Relaxed surfaces of Zr24RhO47 (P1)

Miller indices refer to the conventional cell with roughly a = 10.3 Å, b = 5.2 Å, c = 15.9 Å, alpha = 90.0°, beta = 100.0°, gamma = 89.9°. A slab's termination, or an adsorbate's site, needn't be the most stable one. Unless it was free, the lattice is the bulk crystal's, which may come from another functional.

A (10-2) slab (94 O, 2 Rh and 48 Zr atoms, net moment 2 μB), relaxed in PBEsol with the first 56 atoms held:
144
Lattice="5.2206 0 0 -0.0745 23.7871 0 0 0 28.6038" pbc="T T F"
O 1.666 8.151 11.876
Zr 0.185 1.084 12.035
Zr 2.308 12.94 12.036
Zr 2.745 16.24 12.034
Zr 4.94 4.37 12.093
O 3.157 21.064 12.056
O 4.278 9.186 12.262
O 3.778 18.102 12.514
O 3.891 6.288 12.563
O 1.205 5.793 12.72
O 1.28 17.683 12.665
Rh -0.008 20.389 12.775
O 0.801 2.881 13.032
O 1.684 14.76 12.99
Zr 2.701 22.885 13.134
Zr 0.154 7.707 13.198
Zr 4.916 10.997 13.198
Zr 2.357 19.533 13.216
O 4.299 15.812 13.327
O 3.402 3.919 13.368
O 3.883 12.901 13.641
O 3.831 1.008 13.655
O 1.298 0.498 13.81
O 1.197 12.406 13.824
O 1.518 21.391 14.022
O 0.772 9.527 14.177
Zr 2.337 2.424 14.313
Zr 2.775 5.737 14.338
Zr 0.136 14.336 14.255
Zr 4.942 17.661 14.291
O 3.372 10.564 14.498
O 4.128 22.432 14.564
O 3.805 7.655 14.816
O 3.841 19.565 14.836
O 1.283 7.158 14.964
O 1.195 19.028 15.054
O 0.768 16.162 15.234
O 1.714 4.244 15.284
Zr 4.933 0.467 15.44
Zr 2.322 9.075 15.457
Zr 2.761 12.382 15.453
Zr 0.106 20.972 15.511
O 4.327 5.286 15.61
O 3.399 17.225 15.606
O 3.735 14.332 15.825
O 3.905 2.383 15.924
O 1.218 1.881 16.087
O 1.243 13.812 16.061
O 0.791 22.794 16.358
O 1.734 10.922 16.49
Zr 2.299 15.758 16.518
Zr 0.178 3.802 16.569
Zr 4.945 7.103 16.585
Zr 2.737 19.025 16.613
O 4.375 11.973 16.676
O 3.465 0.042 16.81
O 4.862 6.635 7.591
O 2.647 18.533 7.645
O 1.205 0.166 7.975
O 1.287 11.99 8.025
O 1.423 3.454 8.14
O 1.059 15.273 8.147
O 4.13 3.523 8.194
O 3.545 15.391 8.191
Zr 0.232 1.776 8.425
Zr 2.259 13.597 8.46
Zr 0.146 5.057 8.7
Zr 2.311 16.907 8.743
Zr 4.968 8.21 8.858
Zr 2.691 20.098 8.913
O 3.634 1.178 8.996
O 4.096 13.018 8.98
O 3.67 22.012 9.042
O 3.938 10.069 9.151
O 1.199 9.551 9.403
O 1.245 21.489 9.358
Zr 2.279 23.405 9.54
Zr 0.149 11.44 9.612
Zr 2.836 3.126 9.704
Zr 4.864 14.972 9.68
O 0.812 6.767 9.781
O 4.394 19.697 9.895
O 3.446 7.756 10.044
O 1.806 18.7 10.033
O 1.295 1.616 10.199
O 1.171 13.429 10.238
O 3.836 16.844 10.233
O 3.876 4.981 10.27
O 1.332 4.43 10.526
O 1.136 16.302 10.483
Zr 4.93 21.679 10.689
Zr 2.741 9.647 10.85
Zr 2.344 6.327 11.019
Zr 0.084 18.24 10.989
O 3.475 14.442 11.144
O 4.214 2.589 11.188
O 3.77 11.538 11.403
O 1.22 23.155 11.403
O 3.867 23.475 11.388
O 1.214 11.147 11.497
O 3.829 8.896 17.104
O 1.155 8.527 17.199
O 3.827 20.842 17.174
O 1.28 20.453 17.261
O 0.899 5.609 17.442
O 1.569 17.547 17.462
Zr 2.767 1.863 17.635
Zr 4.948 13.853 17.563
Zr 0.066 10.409 17.717
Zr 2.296 22.334 17.82
O 3.776 3.782 18.115
O 3.889 15.682 18.073
O 1.268 15.18 18.277
O 1.236 3.224 18.389
O 3.792 6.64 18.38
O 3.878 18.549 18.398
O 1.634 0.447 18.591
O 3.267 13.264 18.752
O 4.268 1.452 18.909
Zr 2.268 5.098 18.932
Zr 0.177 16.979 18.939
Zr 2.737 8.631 18.975
Zr 4.891 20.534 19.054
O 3.783 10.449 19.153
O 3.833 22.45 19.265
O 1.289 10.083 19.377
O 1.092 21.927 19.514
O 1.45 7.081 19.592
O 0.936 18.952 19.645
Zr 0.137 0 19.805
Zr 2.343 11.828 19.787
Zr 2.718 15.044 19.874
Zr 4.964 3.173 19.951
Rh 4.988 13.197 19.958
Zr 4.861 6.49 20.174
Zr 2.778 18.372 20.157
O 0.969 4.732 20.434
O 1.497 16.588 20.414
O 3.685 4.804 20.48
O 3.966 16.711 20.451
O 3.844 8.077 20.587
O 3.742 19.988 20.617
O 1.642 13.462 20.806
O 0.27 1.603 21.056

A (10-1) slab (94 O, 2 Rh and 48 Zr atoms, net moment 2 μB), relaxed in PBEsol with the first 72 atoms held:
144
Lattice="5.2206 0 0 -0.0459 17.3947 0 0 0 32.3711" pbc="T T F"
O 3.903 1.224 12.107
Zr 0.185 2.776 12.166
O 3.805 9.911 12.161
Zr 2.322 11.47 12.196
O 4.375 14.613 12.188
O 3.402 5.907 12.286
Zr 4.923 16.715 12.258
O 1.233 0.859 12.388
O 0.801 4.821 12.382
O 1.734 13.573 12.427
Zr 2.775 7.96 12.47
O 1.283 9.512 12.491
O 3.831 3.339 13.687
Zr 2.337 4.9 13.74
O 3.891 12.046 13.68
Zr 0.124 13.609 13.701
O 3.186 16.674 13.671
O 4.327 8.041 13.816
O 1.714 6.954 13.923
Zr 2.775 1.377 13.953
O 1.298 2.93 14.029
Zr 4.945 10.094 14.005
O 1.204 11.643 14.037
Rh 0.02 16.333 14.597
O 3.905 5.491 15.239
O 3.806 14.126 15.249
Zr 0.178 7.048 15.279
Zr 2.386 15.718 15.337
O 1.592 0.348 15.354
O 4.203 1.518 15.446
O 3.41 10.177 15.361
Zr 4.933 3.538 15.542
O 0.799 9.095 15.459
Zr 2.774 12.225 15.534
O 1.218 5.092 15.585
O 1.308 13.799 15.552
O 3.828 7.637 16.786
Zr 2.337 9.187 16.825
O 3.869 16.379 16.816
Zr 0.181 0.544 16.888
O 4.327 12.335 16.892
O 0.866 2.552 16.957
O 3.465 3.681 16.969
O 1.713 11.235 16.993
Zr 2.796 5.703 17.1
O 1.292 7.244 17.136
Zr 4.971 14.413 17.057
O 1.223 15.97 17.226
O 3.912 9.778 18.318
Zr 0.165 11.338 18.323
O 3.853 1.138 18.365
Zr 2.35 2.683 18.392
O 3.428 14.526 18.439
O 1.694 4.715 18.547
O 4.306 5.819 18.498
O 0.797 13.402 18.511
O 1.325 0.749 18.707
Zr 4.945 7.852 18.653
O 1.226 9.393 18.679
Zr 2.765 16.577 18.663
O 3.763 11.948 19.769
O 3.92 3.269 19.906
Zr 0.183 4.823 19.937
Zr 2.327 13.532 19.851
O 3.4 7.961 20.019
O 4.321 16.671 20.017
O 0.8 6.88 20.128
O 1.706 15.588 20.085
Zr 4.968 1.32 20.223
O 1.233 2.874 20.244
Zr 2.789 10.007 20.188
O 1.272 11.561 20.189
O 1.227 6.481 7.303
O 1.234 15.119 7.269
O 4.41 17.128 7.439
O 3.98 3.426 7.531
O 3.28 8.409 7.525
O 3.733 12.08 7.57
Zr 4.956 1.576 7.948
O 1.272 3.121 7.89
Zr 0.237 4.879 7.858
O 1.219 11.779 7.937
Zr 2.247 13.534 7.865
Zr 2.77 10.243 8.017
Zr 0.128 15.928 8.731
Zr 2.317 7.227 8.822
O 1.056 0.452 9.023
O 3.879 5.661 8.994
O 3.837 14.329 8.967
O 1.446 9.141 9.112
Zr 2.808 3.64 9.311
Zr 4.909 12.315 9.348
O 3.61 1.655 9.351
O 4.127 10.327 9.413
O 1.318 5.193 9.542
O 1.178 13.871 9.547
O 3.752 16.464 10.454
Zr 2.344 0.596 10.614
O 3.876 7.764 10.602
O 1.647 2.638 10.708
O 4.312 3.822 10.735
Zr 0.149 9.264 10.706
O 3.371 12.516 10.736
O 0.822 11.324 10.8
O 1.214 7.385 10.925
Zr 2.764 14.556 10.936
O 1.229 16.107 10.856
Zr 4.933 5.854 10.955
Zr 2.334 6.927 21.447
O 3.896 14.096 21.378
Zr 0.17 15.622 21.413
O 3.827 5.388 21.485
O 4.401 10.168 21.536
O 0.826 0.271 21.646
O 3.48 1.466 21.625
Zr 4.974 12.249 21.589
Zr 2.778 3.504 21.698
O 1.755 9.043 21.716
O 1.261 13.739 21.688
O 1.278 5.006 21.794
O 3.909 7.583 22.833
O 3.759 16.249 22.807
O 3.278 12.176 22.943
O 1.538 2.436 22.997
Zr 0.128 9.144 23.028
Zr 2.329 0.442 23.055
O 4.071 3.608 23.293
O 1.232 7.111 23.366
Zr 2.764 14.21 23.429
O 1.213 15.808 23.367
Zr 4.931 5.516 23.587
Rh 4.997 12.526 24.072
Zr 0.173 2.489 24.381
Zr 2.38 11.175 24.434
O 3.863 0.931 24.457
Zr 2.8 7.878 24.507
O 3.856 9.578 24.487
Zr 4.836 16.55 24.498
O 1.333 9.404 24.722
O 1.141 0.644 24.808
O 1.617 13.027 24.771
O 0.668 4.335 24.883
O 3.797 14.971 25.042
O 3.806 6.278 25.062

A (102) slab (94 O, 2 Rh and 48 Zr atoms, net moment 0.7 μB), relaxed in PBEsol with the first 53 atoms held:
144
Lattice="5.2206 0 0 0.0397 28.1273 0 0 0 26.0112" pbc="T T F"
O 1.298 5.984 10.871
O 1.255 20.058 10.853
O 3.92 11.852 11.345
Zr 2.804 13.71 11.416
O 3.863 25.889 11.435
Zr 5.028 27.72 11.4
O 3.445 0.976 11.479
O 4.356 15.055 11.522
O 0.866 8.832 11.649
O 1.791 23.018 11.594
Zr 2.35 10.272 11.717
Zr 0.182 24.284 11.733
O 1.233 12.132 11.783
O 1.366 26.144 11.8
O 3.903 3.845 12.295
O 3.857 17.94 12.331
Zr 2.775 5.695 12.398
Zr 4.973 19.819 12.376
O 4.203 7.193 12.464
O 3.429 21.187 12.457
O 0.814 0.893 12.603
O 1.743 15.011 12.613
Zr 2.345 2.238 12.659
O 1.233 4.073 12.695
Zr 0.206 16.367 12.707
O 1.32 18.233 12.768
O 3.853 10.032 13.243
Zr 4.968 11.897 13.319
O 3.948 24.048 13.279
O 3.43 13.245 13.424
Zr 2.831 25.909 13.358
O 4.385 27.269 13.435
O 0.829 21.146 13.542
O 1.592 6.94 13.61
Zr 0.181 8.487 13.628
Zr 2.38 22.499 13.645
O 1.325 10.317 13.675
O 1.261 24.346 13.728
O 3.78 1.938 14.216
Zr 4.969 3.733 14.201
O 3.934 16.112 14.243
Zr 2.825 17.985 14.29
O 3.232 5.127 14.437
O 4.335 19.385 14.368
O 0.83 13.19 14.513
O 1.77 27.217 14.539
Zr 0.182 0.422 14.62
Zr 2.366 14.546 14.622
O 1.289 2.301 14.657
O 1.247 16.4 14.687
Rh 0.066 5.996 14.902
O 3.915 8.2 15.163
O 3.862 22.249 15.184
O 3.475 4.766 7.526
O 4.327 18.74 7.525
O 3.947 1.499 7.571
O 3.847 15.53 7.596
Zr 4.837 3.36 7.811
O 1.102 12.615 7.794
Zr 2.942 17.351 7.842
O 1.543 26.636 7.86
O 1.272 1.803 7.974
O 1.296 15.846 8.032
Zr 0.207 0.089 8.132
Zr 2.307 14.105 8.134
O 4.161 10.812 8.454
O 3.8 21.466 8.523
O 3.945 7.537 8.559
Rh 5.221 25.516 8.577
O 0.906 4.608 8.747
Zr 4.953 23.099 8.7
Zr 2.91 9.287 8.757
O 1.668 18.627 8.774
O 1.193 21.681 8.849
O 3.394 24.552 8.803
Zr 2.525 5.953 8.885
O 1.397 7.716 8.906
Zr 0.032 19.902 8.881
Zr 2.749 1.504 9.443
O 3.851 13.664 9.424
O 3.897 27.765 9.425
Zr 0.147 11.965 9.525
Zr 5.014 15.52 9.487
O 4.213 2.99 9.642
O 1.585 10.527 9.714
O 3.559 17.019 9.685
Zr 2.49 26.104 9.68
O 1.216 0.051 9.933
O 1.297 14.031 9.926
O 3.865 5.698 10.423
Zr 5.075 7.534 10.391
O 3.916 19.733 10.43
Zr 2.728 21.583 10.398
O 1.679 2.75 10.648
O 3.598 9.056 10.579
O 4.434 22.863 10.626
O 0.865 16.827 10.694
Zr 0.232 4.16 10.833
Zr 2.32 18.22 10.869
Zr 2.857 10.021 15.176
Zr 4.946 24.059 15.208
O 4.329 11.425 15.319
O 1.609 19.239 15.416
O 3.487 25.44 15.351
O 1.303 8.539 15.61
O 1.311 22.511 15.615
Zr 2.571 6.636 15.737
Zr 0.078 20.698 15.662
O 3.927 0.048 16.09
O 3.876 14.21 16.102
O 4.383 3.433 16.276
O 3.569 17.709 16.292
Zr 2.763 2.248 16.446
O 1.642 11.23 16.351
O 0.977 25.238 16.37
Zr 5.003 16.259 16.509
O 1.233 0.511 16.625
Zr 0.176 12.701 16.553
O 1.32 14.58 16.614
Zr 2.421 26.763 16.588
O 3.782 20.513 17.136
Zr 0.146 4.972 17.245
Zr 5.198 8.23 17.178
O 3.561 9.62 17.246
Zr 2.652 22.284 17.161
O 1.732 3.686 17.262
Zr 2.261 18.947 17.26
O 4.29 23.616 17.278
O 3.968 6.567 17.431
O 1.351 6.63 17.463
O 0.983 17.455 17.548
O 1.23 20.693 17.481
Zr 4.884 0.041 17.892
Zr 2.87 14.112 17.898
O 3.908 12.397 18.001
O 3.924 26.411 18.019
O 3.622 1.489 18.21
Zr 2.268 10.843 18.189
O 4.053 15.636 18.233
Zr 0.355 24.891 18.21
O 1.359 12.691 18.439
O 1.248 26.727 18.441
O 0.909 9.445 18.503
O 1.715 23.472 18.506
